Relaxed structures: AlAs0.1875Sb0.8125/AlSb on GaSb(001)

Each layer is strained to the substrate's lattice, and an alloy is one quasirandom cell.

A superlattice of the two layers (Al48As5Sb43), relaxed in r2SCAN:
96
Lattice="8.6394 0 0 0 8.6394 0 0 0 36.7433" pbc="T T T"
Al 8.631 4.319 0.727
Al 0.109 0.004 0.805
Al 4.206 0.031 0.85
Al 4.327 4.289 0.776
As 2.135 0.03 2.275
Sb 6.5 0.026 2.261
Sb 2.137 4.298 2.277
Sb 6.503 4.291 2.326
Al 2.149 6.588 3.666
Al 2.061 2.061 3.766
Al 6.486 6.512 3.795
Al 6.6 2.12 3.891
As 0.051 2.11 5.281
Sb 4.29 2.12 5.263
Sb 0.041 6.509 5.28
Sb 4.276 6.523 5.267
Al 0.028 4.207 6.67
Al 0.102 0.092 6.78
Al 4.301 4.316 6.751
Al 4.207 0.009 6.866
As 2.136 0.02 8.258
Sb 6.494 0.016 8.254
Sb 2.142 4.306 8.272
Sb 6.502 4.303 8.263
Al 2.157 2.051 9.709
Al 2.143 6.594 9.688
Al 6.478 2.138 9.829
Al 6.493 6.503 9.805
Sb 0.04 2.118 11.313
Sb 4.274 2.117 11.313
Sb 0.041 6.526 11.312
Sb 4.277 6.523 11.314
Al 0.034 4.322 12.789
Al 4.284 4.306 12.814
Al 0.104 0.002 12.925
Al 4.207 0.018 12.945
Sb 6.496 4.295 14.322
As 2.139 0.025 14.382
Sb 6.491 0.018 14.368
Sb 2.143 4.307 14.384
Al 2.151 6.593 15.781
Al 2.063 2.061 15.865
Al 6.59 2.161 15.936
Al 6.482 6.469 15.853
As 0.024 2.139 17.344
Sb 4.307 2.143 17.347
Sb 0.018 6.492 17.363
Sb 4.297 6.497 17.36
Al 8.638 0.109 18.815
Al 0.029 4.205 18.783
Al 4.324 0.008 18.918
Al 4.292 4.311 18.88
Sb 2.133 0.022 20.417
Sb 6.509 0.023 20.419
Sb 2.133 4.294 20.418
Sb 6.506 4.296 20.365
Al 2.131 6.479 21.946
Al 6.51 6.467 21.929
Al 2.157 2.157 21.994
Al 6.483 2.173 21.976
Sb 4.325 2.163 23.531
Sb 8.635 2.163 23.54
Sb 4.325 6.476 23.474
Sb 8.636 6.476 23.529
Al 0 4.322 25.089
Al 4.321 4.333 25.067
Al 4.323 8.626 25.063
Al 8.637 8.637 25.084
Sb 2.166 4.324 26.633
Sb 6.475 4.324 26.634
Sb 2.165 8.635 26.634
Sb 6.475 8.635 26.633
Al 2.163 2.163 28.191
Al 6.478 2.16 28.187
Al 2.161 6.477 28.196
Al 6.479 6.479 28.191
Sb 4.324 2.164 29.748
Sb 8.637 2.164 29.75
Sb 4.324 6.475 29.748
Sb 8.636 6.475 29.749
Al 4.319 -0.001 31.293
Al 4.334 4.321 31.312
Al 8.626 4.323 31.318
Al 0.001 8.636 31.3
Sb 2.165 4.326 32.849
Sb 6.475 8.634 32.849
Sb 6.475 4.325 32.905
Sb 2.165 8.634 32.851
Al 6.477 2.131 34.428
Al 2.161 2.163 34.39
Al 2.176 6.477 34.414
Al 6.466 6.509 34.45
Sb 0.017 2.139 35.955
Sb 4.301 2.138 35.965
Sb 0.019 6.503 35.964
Sb 4.303 6.5 36.024
